Relaxed crystal structures

BaLaCuSe3 (Cmcm), relaxed in r2SCAN:
{"group": "Cmcm", "cell": {"a": 4.297, "b": 14.029, "c": 11.202}, "sites": [["Ba", "4c", 0, 0.2537, 0.25], ["Cu", "4c", 0, 0.5322, 0.25], ["La", "4a", 0, 0, 0], ["Se", "4c", 0, 0.9307, 0.25], ["Se", "8f", 0, 0.3625, 0.5744]]}

CsCeCuSe3 (Cmcm), relaxed in r2SCAN:
{"group": "Cmcm", "cell": {"a": 4.19, "b": 15.916, "c": 10.844}, "sites": [["Cs", "4c", 0, 0.2586, 0.25], ["Cu", "4c", 0, 0.5329, 0.25], ["Ce", "4a", 0, 0, 0], ["Se", "4c", 0, 0.9453, 0.25], ["Se", "8f", 0, 0.3845, 0.5624]]}

CuRhSe4 (P21/c), relaxed in r2SCAN:
{"group": "P2_1/c", "cell": {"a": 6.174, "b": 6.048, "c": 6.049, "beta": 91.26}, "sites": [["Cu", "2a", 0, 0, 0], ["Rh", "2d", 0.5, 0, 0.5], ["Se", "4e", 0.3909, 0.3799, 0.3783], ["Se", "4e", 0.1168, 0.6093, 0.8877]]}

CuRhTeSe3 (P21), relaxed in r2SCAN:
{"group": "P2_1", "cell": {"a": 6.189, "b": 6.217, "c": 6.257, "beta": 90.81}, "sites": [["Cu", "2a", 0.01, 0, 0.7366], ["Rh", "2a", 0.5001, 0.9857, 0.2564], ["Te", "2a", 0.3774, 0.3661, 0.1257], ["Se", "2a", 0.6138, 0.6115, 0.3759], ["Se", "2a", 0.1196, 0.6011, 0.6408], ["Se", "2a", 0.8823, 0.3829, 0.857]]}

CuIrTeSe3 (P21), relaxed in r2SCAN:
{"group": "P2_1", "cell": {"a": 6.188, "b": 6.224, "c": 6.244, "beta": 91.24}, "sites": [["Cu", "2a", 0.0109, 0, 0.7356], ["Ir", "2a", 0.5008, 0.9857, 0.257], ["Te", "2a", 0.3741, 0.3642, 0.123], ["Se", "2a", 0.6136, 0.6138, 0.3787], ["Se", "2a", 0.121, 0.6027, 0.6399], ["Se", "2a", 0.8792, 0.3813, 0.8582]]}

CuMgTeSe3 (P21), relaxed in r2SCAN:
{"group": "P2_1", "cell": {"a": 6.566, "b": 6.399, "c": 6.409, "beta": 89.82}, "sites": [["Mg", "2a", 0.0161, 0, 0.7459], ["Cu", "2a", 0.502, 0.99, 0.2668], ["Te", "2a", 0.4054, 0.3703, 0.1289], ["Se", "2a", 0.5974, 0.6177, 0.3708], ["Se", "2a", 0.1164, 0.5961, 0.6445], ["Se", "2a", 0.8852, 0.3979, 0.8492]]}

CuRhTeSe3 (P-1), relaxed in r2SCAN:
{"group": "P-1", "cell": {"a": 6.219, "b": 6.238, "c": 6.252, "alpha": 90.95, "beta": 91.09, "gamma": 90.3}, "sites": [["Cu", "1a", 0, 0, 0], ["Cu", "1g", 0, 0.5, 0.5], ["Rh", "1f", 0.5, 0, 0.5], ["Rh", "1e", 0.5, 0.5, 0], ["Te", "2i", 0.3716, 0.3718, 0.3713], ["Se", "2i", 0.6042, 0.8805, 0.1244], ["Se", "2i", 0.1206, 0.6099, 0.8969], ["Se", "2i", 0.8847, 0.1068, 0.6123]]}

CuRhTeSe3 (Pm), relaxed in r2SCAN:
{"group": "Pm", "cell": {"a": 5.086, "b": 3.928, "c": 6.224, "beta": 88.82}, "sites": [["Cu", "1a", 0.99, 0, 0.985], ["Rh", "1b", 0.5041, 0.5, 0.4996], ["Te", "1a", 0.2086, 0, 0.3721], ["Se", "1a", 0.7908, 0, 0.6209], ["Se", "1b", 0.6875, 0.5, 0.1136], ["Se", "1b", 0.3096, 0.5, 0.8727]]}
